ScZnGaC2 (P-4m2)

ScZnGaC2 was modelled from ScZnInC2 (P-4m2; itself a randomly generated crystal) by replacing In by Ga.

PBEsol: plane-wave DFT (GPAW), gave the structure
MACE-MPA-0: machine-learned potential, relaxed for itself
RPBE: plane-wave DFT (VASP), relaxed for itself

Computing times, on virtual CPUs of a shared server
Method | k-points | One run
PBEsol (GPAW) | 11×11×8 | 1.8 min on 2 CPUs
RPBE (VASP) | 11×11×8 | not given
MACE-MPA-0 | n/a | 1.2 s on 1 CPU
One run is the wall time to compute the 5-atom cell from scratch, at fixed geometry with those k-points, plus any analysis of its bands, orbitals and charges, which differs between methods.

A machine-learned potential finds that this structure, once disturbed, distorts and gains at least 200 meV per atom. The formation energy's elemental references include diamond-cubic C.

The crystal is tetragonal (P-4m2). Its primitive cell in fractional coordinates:
a, b, c = 3.706, 3.706, 4.982 Å; α, β, γ = 90°, 90°, 90°
C 0 0.5 0.2639
C 0.5 0 0.7361
Sc 0.5 0.5 0.5
Zn 0 0 0.5
Ga 0 0 0

At 0 K, MACE-MPA-0 finds a vibration that is very soft or unstable. In PBEsol it is unstable against its elements.

Property | PBEsol | MACE-MPA-0 | RPBE
Formation energy (eV/atom) | 0.545 | 0.406 | n/a
Volume per atom (Å³) | 13.69 | 14.03 | 14.67

It has no band gap in PBEsol.